Relaxed structures from a DFT study of one Zn atom on free-standing monolayer 1H-TaS2 with one Ta vacancy

They can include metastable forms and reference structures, such as a clean host or a free molecule. Learned potentials proposed many of the starting structures, and made any amorphous part.

A slab (S32Ta15Zn), relaxed in rev-vdW-DF2:
48
Lattice="13.3021 0 0 -6.6511 11.52 0 0 0 17" pbc="T T F"
S -3.233 7.599 6.622
S 6.609 7.623 6.616
S -1.588 10.527 6.625
S 8.359 4.735 6.709
S 0.002 7.645 6.715
S 3.269 7.616 6.716
S 6.702 1.923 6.754
S 3.231 1.998 6.784
S 4.977 4.779 6.755
S 4.918 10.49 6.758
S 1.682 10.566 6.755
S 10.072 1.91 6.882
S -1.632 4.74 6.852
S 1.59 4.711 6.851
S -5.015 10.57 6.992
S -0.053 1.77 7.271
Ta 8.365 8.363 8.134
Ta 3.59 0.074 8.18
Ta 4.948 8.635 8.181
Ta 5.033 2.84 8.314
Ta 8.321 2.911 8.348
Ta 3.293 5.745 8.304
Ta 6.726 5.706 8.253
Ta 9.953 5.76 8.311
Ta -1.659 8.641 8.259
Ta 1.599 8.608 8.298
Ta -0.015 11.51 8.294
Ta -0.01 5.834 8.379
Ta 3.296 11.468 8.354
Ta 1.677 2.95 8.569
Ta -1.72 2.989 8.569
S -5.127 10.633 9.11
Zn 12.902 0.448 9.357
S 5.014 4.816 9.828
S -3.338 7.728 9.838
S 3.334 7.697 9.821
S 6.652 7.707 9.759
S 3.372 1.865 9.93
S 6.676 1.901 9.88
S 8.305 4.809 9.902
S -0.029 7.745 9.905
S -1.678 10.537 9.859
S 1.609 10.543 9.87
S 9.944 1.871 9.989
S 1.68 4.925 9.983
S -1.706 4.96 9.983
S 4.771 10.401 10.017
S 0.011 2.396 10.384

A slab (S32Ta15Zn), relaxed in rev-vdW-DF2:
48
Lattice="13.3021 0 0 -6.6511 11.52 0 0 0 17" pbc="T T F"
S -4.7 10.394 6.778
S 4.708 10.406 6.82
S -0.006 2.217 6.851
S 3.286 1.906 7.11
S 6.65 1.917 7.08
S 10.005 1.907 7.146
S -1.687 4.82 7.094
S 1.689 4.826 7.081
S 4.979 4.803 7.071
S 8.318 4.801 7.08
S -3.304 7.635 7.062
S 3.308 7.636 7.071
S 0.006 7.673 7.141
S 6.646 7.716 7.097
S -1.617 10.565 7.063
S 1.626 10.568 7.086
Zn 6.664 11.492 7.128
Ta 5.001 2.903 8.648
Ta 6.636 5.739 8.643
Ta -3.325 5.771 8.646
Ta 3.324 5.761 8.65
Ta -4.931 8.715 8.614
Ta -1.718 8.673 8.633
Ta 1.727 8.669 8.647
Ta 4.928 8.702 8.63
Ta -3.358 11.435 8.622
Ta -0.008 11.515 8.645
Ta -1.562 2.889 8.681
Ta 1.579 2.9 8.654
Ta 8.274 2.901 8.66
Ta 0.007 5.689 8.654
Ta 3.364 11.429 8.664
S 6.655 7.728 10.146
S -5.008 10.576 10.104
S 3.293 1.893 10.159
S 6.64 1.912 10.219
S 9.986 1.911 10.182
S -0.001 1.957 10.194
S -1.697 4.818 10.218
S 1.689 4.807 10.222
S 4.985 4.804 10.22
S 8.312 4.814 10.216
S -3.347 7.675 10.197
S -0.004 7.685 10.159
S 3.34 7.663 10.212
S -1.664 10.58 10.2
S 1.637 10.581 10.211
S 4.98 10.558 10.152

A slab (S32Ta15Zn), relaxed in rev-vdW-DF2:
48
Lattice="13.3021 0 0 -6.6511 11.52 0 0 0 17" pbc="T T F"
S -0.005 2.232 6.811
S -4.72 10.405 6.8
S 4.703 10.401 6.793
S 3.288 1.9 7.103
S 6.647 1.915 7.065
S 10.002 1.908 7.114
S -1.69 4.83 7.071
S 1.689 4.831 7.062
S 4.98 4.803 7.058
S 8.317 4.805 7.065
S -3.312 7.643 7.059
S 3.307 7.637 7.056
S 0.001 7.676 7.128
S 6.65 7.72 7.094
S -1.627 10.567 7.061
S 1.619 10.566 7.066
Zn 6.64 11.514 7.104
Ta -1.562 2.89 8.644
Ta 1.58 2.903 8.632
Ta 5.001 2.903 8.636
Ta 8.277 2.9 8.638
Ta 0.006 5.69 8.635
Ta 6.637 5.738 8.633
Ta -3.324 5.769 8.632
Ta 3.325 5.761 8.634
Ta -4.932 8.715 8.625
Ta -1.72 8.672 8.629
Ta 1.726 8.67 8.631
Ta 4.925 8.7 8.619
Ta -3.363 11.432 8.632
Ta 3.364 11.428 8.634
Ta -0.006 11.513 8.631
S 0.003 1.935 10.148
S -0.001 7.681 10.146
S 6.65 7.722 10.143
S -4.98 10.556 10.141
S 4.99 10.56 10.124
S 3.294 1.9 10.151
S 6.644 1.913 10.202
S 9.995 1.907 10.151
S -1.693 4.807 10.197
S 1.687 4.804 10.203
S 4.983 4.805 10.207
S 8.315 4.809 10.201
S -3.341 7.665 10.194
S 3.338 7.662 10.198
S -1.654 10.58 10.196
S 1.646 10.583 10.193

A slab (S32Ta15Zn), relaxed in rev-vdW-DF2:
48
Lattice="13.3021 0 0 -6.6511 11.52 0 0 0 17" pbc="T T F"
S -4.877 10.495 6.631
S 4.869 10.496 6.63
S 4.954 4.784 6.736
S 8.343 4.789 6.738
S -3.284 7.602 6.72
S 3.281 7.6 6.717
S 6.651 7.664 6.679
S -1.646 10.589 6.734
S 1.633 10.59 6.736
S 6.647 1.933 6.771
S -1.642 4.727 6.847
S 1.639 4.723 6.841
S -0.002 7.635 6.815
S 3.236 1.926 6.874
S 10.056 1.934 6.874
S -0.003 1.651 7.222
Ta -4.934 8.727 8.171
Ta 4.934 8.718 8.169
Ta 5.002 2.908 8.348
Ta 8.28 2.913 8.347
Ta -3.316 5.742 8.334
Ta 3.317 5.739 8.332
Ta 6.645 5.723 8.26
Ta -1.711 8.685 8.294
Ta 1.714 8.684 8.292
Ta -3.358 11.445 8.306
Ta 3.358 11.444 8.298
Ta -0.008 11.506 8.315
Ta 0.008 5.707 8.405
Ta -1.614 2.913 8.528
Ta 1.617 2.915 8.527
Zn -0.002 0.257 9.395
S 6.65 7.751 9.716
S -3.355 7.7 9.831
S 0.001 7.731 9.837
S 3.356 7.697 9.83
S 3.341 1.885 9.933
S 6.649 1.912 9.899
S 9.953 1.888 9.927
S 5.004 4.836 9.892
S 8.294 4.84 9.89
S -1.645 10.578 9.878
S 1.639 10.579 9.871
S -1.707 4.913 9.988
S 1.707 4.907 9.993
S -4.849 10.466 9.977
S 4.843 10.466 9.971
S -0.003 2.333 10.37

A slab (S32Ta15Zn), relaxed in rev-vdW-DF2:
48
Lattice="13.3021 0 0 -6.6511 11.52 0 0 0 17" pbc="T T F"
S 3.293 2.003 6.732
S -3.259 7.636 6.683
S 6.567 7.662 6.721
S -1.597 10.53 6.677
S 6.708 1.924 6.774
S 8.333 4.75 6.767
S -1.667 4.778 6.843
S 1.674 4.799 6.795
S 5.001 4.791 6.785
S 0.025 7.662 6.816
S 3.327 7.666 6.791
S 1.679 10.578 6.839
S 10.067 1.868 6.923
S 0.011 1.871 7.002
S -5.045 10.588 7.048
S 5.025 10.559 6.966
Ta 3.549 0.126 8.209
Ta 8.315 8.376 8.208
Ta 6.609 0.025 8.338
Ta 5.03 2.861 8.331
Ta 6.691 5.738 8.329
Ta 3.317 5.763 8.344
Ta 9.923 5.774 8.339
Ta -1.665 8.65 8.305
Ta 8.326 2.881 8.372
Ta 1.601 2.953 8.392
Ta 0.024 5.733 8.388
Ta 1.698 8.637 8.383
Ta 4.897 8.657 8.378
Ta 3.337 11.39 8.447
Ta -1.558 2.943 8.459
S -5.164 10.657 9.158
S 3.313 1.902 9.887
S 6.667 1.914 9.922
S 5.014 4.786 9.89
S 8.319 4.792 9.928
S -1.711 4.913 9.943
S -3.334 7.724 9.88
S -0.034 7.701 9.893
S 6.659 7.701 9.886
S -1.708 10.55 9.886
S 1.548 10.552 9.937
Zn 12.832 0.281 9.956
S 10.015 1.894 9.961
S 1.713 4.855 9.959
S 3.305 7.617 9.951
S 0.039 2.38 10.323
S 4.62 10.299 10.307

A slab (S32Ta15Zn), relaxed in rev-vdW-DF2:
48
Lattice="13.3021 0 0 -6.6511 11.52 0 0 0 17" pbc="T T F"
S 4.592 10.31 6.618
S 10.008 1.97 7.01
S 0.036 2.187 6.985
S 3.229 7.603 7.02
S 1.512 10.518 7.016
S 6.647 1.919 7.1
S 8.35 4.786 7.12
S -1.667 4.854 7.128
S -3.304 7.702 7.141
S -0.061 7.671 7.092
S 6.731 7.664 7.071
S 3.311 1.903 7.243
S 1.657 4.785 7.182
S 4.994 4.767 7.174
S -1.704 10.545 7.16
Zn 12.722 0.124 7.644
S -5.116 10.64 7.893
Ta 4.944 8.589 8.431
Ta 3.21 11.512 8.433
Ta -1.633 2.932 8.645
Ta 1.594 8.614 8.622
Ta 6.646 0.011 8.69
Ta 5.084 2.839 8.748
Ta 8.298 2.858 8.654
Ta 6.719 5.739 8.689
Ta -3.314 5.775 8.706
Ta -0.003 5.836 8.703
Ta 3.334 5.794 8.697
Ta -1.653 8.634 8.741
Ta 1.658 2.915 8.82
Ta 8.392 8.37 8.82
Ta 3.598 0.087 8.865
S 5.097 10.676 9.731
S -5.004 10.574 10.01
S 10.04 1.839 10.12
S 3.371 7.787 10.148
S 0.032 2.013 10.235
S -1.65 4.777 10.247
S 5.007 4.817 10.246
S 8.345 4.752 10.248
S 6.544 7.722 10.217
S 1.738 10.563 10.151
S 6.739 1.908 10.291
S 1.696 4.882 10.282
S 0.041 7.694 10.289
S 3.361 1.98 10.382
S -3.25 7.629 10.375
S -1.54 10.517 10.38

A slab (S32Ta15), relaxed in rev-vdW-DF2:
47
Lattice="13.3021 0 0 -6.6511 11.52 0 0 0 17" pbc="T T F"
S -4.773 10.435 6.643
S 6.658 1.927 6.935
S 4.959 4.793 6.915
S 8.335 4.776 6.935
S -3.289 7.597 6.872
S 3.302 7.618 6.914
S 6.637 7.662 6.854
S 4.936 10.506 6.873
S -1.626 10.566 6.888
S 3.28 1.929 6.973
S -1.651 4.725 7.014
S 1.674 4.771 6.989
S 0.02 7.647 6.993
S 1.697 10.577 6.951
S 0.004 1.855 7.081
S 10.028 1.909 7.096
Ta -4.968 8.772 8.323
Ta 4.958 8.728 8.383
Ta -3.417 11.436 8.448
Ta 4.986 2.903 8.5
Ta 8.279 2.894 8.546
Ta 0.002 5.685 8.548
Ta -3.318 5.769 8.498
Ta 3.327 5.763 8.528
Ta 6.627 5.753 8.454
Ta -1.722 8.667 8.452
Ta 1.735 8.672 8.498
Ta -0.002 11.505 8.46
Ta 1.56 2.857 8.555
Ta 3.404 11.438 8.616
Ta -1.534 2.836 8.682
S 6.667 7.749 9.914
S -5.043 10.599 9.935
S 3.312 1.88 10.029
S -3.387 7.74 9.988
S -0.015 7.712 10.004
S 3.361 7.705 10.048
S -1.688 10.586 10.004
S 6.621 1.894 10.069
S 9.936 1.927 10.136
S 1.695 4.84 10.112
S 5.003 4.813 10.072
S 8.296 4.846 10.064
S -1.722 4.887 10.124
S 4.915 10.546 10.131
S 1.592 10.573 10.072
S -0.003 2.174 10.357
